Relaxed structures: Ac2S2Te

Films of Ac2S2Te with (11-20) faces were cut to different thicknesses. Each has the bulk's composition, and bare surfaces. Indices refer to the conventional cell of the ordered crystal (P-3m1). The in-plane lattice was held at the bulk's, and all atoms relaxed.

Ac2S2Te (P-3m1), relaxed in HSE06:
{"group": "P-3m1", "cell": {"a": 4.89, "c": 8.026}, "sites": [["Ac", "2d", "1/3", "2/3", 0.2656], ["S", "2d", "1/3", "2/3", 0.6369], ["Te", "1a", 0, 0, 0]]}

Ac2S2Te (P-3m1), relaxed in r2SCAN+D4:
{"group": "P-3m1", "cell": {"a": 4.888, "c": 8.03}, "sites": [["Ac", "2d", "1/3", "2/3", 0.2649], ["S", "2d", "1/3", "2/3", 0.6366], ["Te", "1a", 0, 0, 0]]}

The (11-20) surface of Ac2S2Te (P-3m1), 4.8 Å film, relaxed in HSE06:
10
Lattice="8.0266 0 0 0 8.4686 0 0 0 15.4227" pbc="T T F"
S 2.978 1.397 6.338
S 5.049 7.072 6.338
Te 0 4.234 6.538
Ac 5.842 1.416 6.823
Ac 2.185 7.052 6.823
Ac 2.185 2.818 8.6
Ac 5.842 5.651 8.6
Te 0 0 8.884
S 5.049 2.838 9.085
S 2.978 5.631 9.085

The (11-20) surface of Ac2S2Te (P-3m1), 4.8 Å film, relaxed in PBEsol:
10
Lattice="7.8839 0 0 0 8.3933 0 0 0 15.4227" pbc="T T F"
S 2.908 1.381 6.351
S 4.976 7.012 6.351
Te 0 4.197 6.535
Ac 5.753 1.417 6.811
Ac 2.131 6.976 6.811
Ac 2.131 2.78 8.612
Ac 5.753 5.614 8.612
Te 0 0 8.888
S 4.976 2.816 9.072
S 2.908 5.577 9.072

The (11-20) surface of Ac2S2Te (P-3m1), 4.8 Å film, relaxed in r2SCAN:
10
Lattice="8.0693 0 0 0 8.4927 0 0 0 15.4227" pbc="T T F"
S 2.996 1.406 6.336
S 5.073 7.087 6.336
Te 0 4.246 6.542
Ac 5.874 1.42 6.816
Ac 2.196 7.073 6.816
Ac 2.196 2.826 8.607
Ac 5.874 5.666 8.607
Te 0 0 8.881
S 5.073 2.841 9.087
S 2.996 5.652 9.087

The (11-20) surface of Ac2S2Te (P-3m1), 4.8 Å film, relaxed in r2SCAN+D4:
10
Lattice="8.0295 0 0 0 8.4673 0 0 0 15.4227" pbc="T T F"
S 2.975 1.406 6.333
S 5.055 7.061 6.333
Te 0 4.234 6.534
Ac 5.849 1.419 6.809
Ac 2.181 7.049 6.809
Ac 2.181 2.815 8.614
Ac 5.849 5.652 8.614
Te 0 0 8.889
S 5.055 2.827 9.09
S 2.975 5.64 9.09

The (11-20) surface of Ac2S2Te (P-3m1), 7.3 Å film, relaxed in HSE06:
15
Lattice="8.0266 0 0 0 8.4686 0 0 0 17.8455" pbc="T T F"
S 2.88 1.372 6.413
S 5.146 7.097 6.413
Te 0 4.234 6.547
Ac 5.73 1.415 6.623
Ac 2.297 7.053 6.623
Te 0 0 8.923
Ac 2.005 2.807 8.923
S 5.009 2.835 8.923
S 3.018 5.633 8.923
Ac 6.022 5.662 8.923
Ac 5.73 1.415 11.223
Ac 2.297 7.053 11.223
Te 0 4.234 11.298
S 2.88 1.372 11.432
S 5.146 7.097 11.432

The (11-20) surface of Ac2S2Te (P-3m1), 7.3 Å film, relaxed in PBEsol:
15
Lattice="7.8839 0 0 0 8.3933 0 0 0 17.8455" pbc="T T F"
S 2.82 1.362 6.438
S 5.064 7.031 6.438
Ac 5.654 1.41 6.638
Te 0 4.197 6.563
Ac 2.23 6.984 6.638
Te 0 0 8.923
Ac 1.973 2.775 8.923
S 4.935 2.816 8.923
S 2.949 5.577 8.923
Ac 5.911 5.618 8.923
Ac 5.654 1.41 11.208
Ac 2.23 6.984 11.208
Te 0 4.197 11.282
S 2.82 1.362 11.407
S 5.064 7.031 11.407

The (11-20) surface of Ac2S2Te (P-3m1), 7.3 Å film, relaxed in r2SCAN:
15
Lattice="8.0693 0 0 0 8.4927 0 0 0 17.8455" pbc="T T F"
S 2.902 1.378 6.408
S 5.167 7.115 6.408
Te 0 4.246 6.542
Ac 5.764 1.42 6.613
Ac 2.305 7.073 6.613
Te 0 0 8.923
Ac 2.018 2.817 8.923
S 5.038 2.84 8.923
S 3.032 5.653 8.923
Ac 6.051 5.676 8.923
Ac 5.764 1.42 11.232
Ac 2.305 7.073 11.232
Te 0 4.246 11.304
S 2.902 1.378 11.437
S 5.167 7.115 11.437

The (11-20) surface of Ac2S2Te (P-3m1), 7.3 Å film, relaxed in r2SCAN+D4:
15
Lattice="8.0295 0 0 0 8.4673 0 0 0 17.8455" pbc="T T F"
S 2.883 1.378 6.406
S 5.146 7.089 6.406
Te 0 4.234 6.539
Ac 5.743 1.418 6.61
Ac 2.286 7.049 6.61
Te 0 0 8.923
Ac 2.009 2.807 8.923
S 5.018 2.828 8.923
S 3.012 5.639 8.923
Ac 6.021 5.66 8.923
Ac 5.743 1.418 11.236
Ac 2.286 7.049 11.236
Te 0 4.234 11.307
S 2.883 1.378 11.439
S 5.146 7.089 11.439

The (11-20) surface of Ac2S2Te (P-3m1), 9.7 Å film, relaxed in HSE06:
20
Lattice="8.0266 0 0 0 8.4686 0 0 0 20.2682" pbc="T T F"
S 2.936 1.389 6.374
S 5.09 7.079 6.374
Te 0 4.234 6.51
Ac 5.787 1.411 6.694
Ac 2.239 7.058 6.694
Ac 2.098 2.812 8.759
Ac 5.928 5.656 8.759
Te 0 0 8.87
S 5.096 2.833 8.998
S 2.931 5.636 8.998
S 2.931 1.401 11.27
S 5.096 7.067 11.27
Te 0 4.234 11.399
Ac 5.928 1.422 11.509
Ac 2.098 7.047 11.509
Ac 2.239 2.823 13.574
Ac 5.787 5.645 13.574
Te 0 0 13.758
S 5.09 2.845 13.894
S 2.936 5.624 13.894

The (11-20) surface of Ac2S2Te (P-3m1), 9.7 Å film, relaxed in PBEsol:
20
Lattice="7.8839 0 0 0 8.3933 0 0 0 20.2682" pbc="T T F"
S 2.869 1.376 6.407
S 5.015 7.017 6.407
Te 0 4.197 6.531
Ac 5.703 1.406 6.715
Ac 2.181 6.987 6.715
Ac 2.052 2.785 8.781
Ac 5.832 5.608 8.781
Te 0 0 8.903
S 5.01 2.809 9.007
S 2.874 5.585 9.007
S 2.874 1.388 11.261
S 5.01 7.005 11.261
Te 0 4.197 11.366
Ac 5.832 1.411 11.487
Ac 2.052 6.982 11.487
Ac 2.181 2.791 13.553
Ac 5.703 5.603 13.553
Te 0 0 13.737
S 5.015 2.821 13.861
S 2.869 5.573 13.861

The (11-20) surface of Ac2S2Te (P-3m1), 9.7 Å film, relaxed in r2SCAN:
20
Lattice="8.0693 0 0 0 8.4927 0 0 0 20.2682" pbc="T T F"
S 2.957 1.396 6.366
S 5.113 7.097 6.366
Te 0 4.246 6.502
Ac 5.82 1.415 6.681
Ac 2.249 7.078 6.681
Ac 2.109 2.822 8.757
Ac 5.96 5.671 8.757
Te 0 0 8.867
S 5.121 2.839 8.992
S 2.948 5.654 8.992
S 2.948 1.407 11.276
S 5.121 7.085 11.276
Te 0 4.246 11.402
Ac 5.96 1.425 11.511
Ac 2.109 7.068 11.511
Ac 2.249 2.831 13.587
Ac 5.82 5.661 13.587
Te 0 0 13.766
S 5.113 2.851 13.903
S 2.957 5.642 13.903

The (11-20) surface of Ac2S2Te (P-3m1), 9.7 Å film, relaxed in r2SCAN+D4:
20
Lattice="8.0295 0 0 0 8.4673 0 0 0 20.2682" pbc="T T F"
S 2.936 1.395 6.367
S 5.094 7.072 6.367
Te 0 4.234 6.5
Ac 5.797 1.414 6.68
Ac 2.233 7.053 6.68
Ac 2.095 2.813 8.763
Ac 5.934 5.654 8.763
Te 0 0 8.876
S 5.098 2.828 8.994
S 2.931 5.639 8.994
S 2.931 1.406 11.275
S 5.098 7.062 11.275
Te 0 4.234 11.392
Ac 5.934 1.42 11.506
Ac 2.095 7.047 11.506
Ac 2.233 2.82 13.589
Ac 5.797 5.647 13.589
Te 0 0 13.768
S 5.094 2.839 13.901
S 2.936 5.628 13.901
